Relaxed surfaces of Ba2InOsO6 (Fm-3m)

Miller indices refer to the conventional cell with roughly a = 8.2 Å. A slab's termination, or an adsorbate's site, needn't be the most stable one. Unless it was free, the lattice is the bulk crystal's, which may come from another functional.

A (100) slab (4 Ba, 2 In, 12 O and 2 Os atoms), relaxed in r2SCAN:
20
Lattice="5.8241 0 0 0 5.8241 0 0 0 24.0366" pbc="T T F"
O 5.819 0.006 7.957
Ba 2.914 0.001 8.145
Os 5.821 5.823 9.807
O 1.524 1.28 9.931
O 4.378 1.414 9.881
O 1.417 4.39 9.877
O 4.289 4.544 9.919
In 2.91 2.914 10.121
Ba 0.003 2.911 11.926
O 5.821 5.82 11.869
Ba 2.915 0.002 12.118
O 2.91 2.919 12.185
In 0.005 0.001 13.933
O 1.39 1.631 14.127
O 4.447 4.196 14.136
O 4.352 1.5 14.152
Os 2.919 2.915 14.243
O 1.491 4.337 14.161
Ba 0.014 2.912 15.901
O 2.915 2.911 16.095

A (100) slab with CO added as an adsorbate (4 Ba, 1 C, 2 In, 13 O and 2 Os atoms), relaxed in r2SCAN with the first 8 atoms held:
22
Lattice="5.8241 0 0 0 5.8241 0 0 0 24.0366" pbc="T T F"
O 0.004 0.005 6.7
Ba 2.913 0.004 6.907
Os 0.002 0.002 8.548
O 4.357 4.464 8.649
O 1.47 1.364 8.654
O 4.349 1.355 8.656
O 1.479 4.472 8.652
In 2.913 2.914 8.864
O 5.823 5.818 10.614
Ba 0.001 2.913 10.675
Ba 2.912 0.001 10.872
O 2.92 2.926 10.926
In 5.821 5.819 12.681
O 1.407 1.617 12.844
O 4.36 1.498 12.926
O 4.42 4.207 12.885
O 1.472 4.332 12.936
Os 2.911 2.913 12.98
Ba 0.009 2.888 14.686
O 2.881 2.879 14.835
C 2.093 0.608 15.675
O 3.098 0.153 15.931

A (100) slab with CO added as an adsorbate (4 Ba, 1 C, 2 In, 13 O and 2 Os atoms), relaxed in r2SCAN with the first 8 atoms held:
22
Lattice="5.8241 0 0 0 5.8241 0 0 0 24.0366" pbc="T T F"
O 0.004 0.005 6.7
Ba 2.913 0.004 6.907
Os 0.002 0.002 8.548
O 4.357 4.464 8.649
O 1.47 1.364 8.654
O 4.349 1.355 8.656
O 1.479 4.472 8.652
In 2.913 2.914 8.864
O 5.822 5.819 10.612
Ba 0 2.912 10.663
Ba 2.913 0.001 10.876
O 2.927 2.928 10.922
In 5.82 5.82 12.675
O 1.453 1.546 12.853
O 4.39 1.558 12.886
O 1.435 4.268 12.885
O 4.375 4.275 12.903
Os 2.911 2.914 12.976
Ba 0.011 2.889 14.666
O 2.872 2.888 14.83
C 2.173 0.575 15.649
O 3.205 0.15 15.835

A (100) slab with H2O added as an adsorbate (4 Ba, 2 H, 2 In, 13 O and 2 Os atoms), relaxed in r2SCAN with the first 8 atoms held:
23
Lattice="5.8241 0 0 0 5.8241 0 0 0 24.0366" pbc="T T F"
O 0.004 0.005 6.7
Ba 2.913 0.004 6.907
Os 0.002 0.002 8.548
O 4.357 4.464 8.649
O 1.47 1.364 8.654
O 4.349 1.355 8.656
O 1.479 4.472 8.652
In 2.913 2.914 8.864
Ba 5.812 2.902 10.655
O 0.042 5.796 10.669
Ba 2.907 0.002 10.765
O 2.841 3.008 10.903
O 4.139 1.363 12.735
In 5.777 0.048 12.826
O 1.3 1.816 12.845
O 4.573 4.077 12.829
Os 2.977 2.852 12.945
O 1.801 4.608 13.06
H 2.354 5.156 13.635
O 3.007 2.875 14.8
Ba 5.753 2.94 14.865
O 0.074 0.063 14.998
H 1.015 0.122 15.205

A (100) slab (4 Ba, 2 In, 12 O and 2 Os atoms), relaxed in r2SCAN with the first 8 atoms held:
20
Lattice="5.8241 0 0 0 5.8241 0 0 0 24.0366" pbc="T T F"
O 0.004 0.005 6.7
Ba 2.913 0.004 6.907
Os 0.002 0.002 8.548
O 4.357 4.464 8.649
O 1.47 1.364 8.654
O 4.349 1.355 8.656
O 1.479 4.472 8.652
In 2.913 2.914 8.864
O 0 5.823 10.611
Ba 0.001 2.914 10.655
Ba 2.916 0 10.878
O 2.917 2.918 10.924
In 0.003 0.002 12.671
O 1.444 1.555 12.879
O 4.39 1.559 12.88
O 1.44 4.27 12.883
O 4.386 4.274 12.885
Os 2.914 2.914 12.986
Ba 0.002 2.914 14.627
O 2.914 2.912 14.835
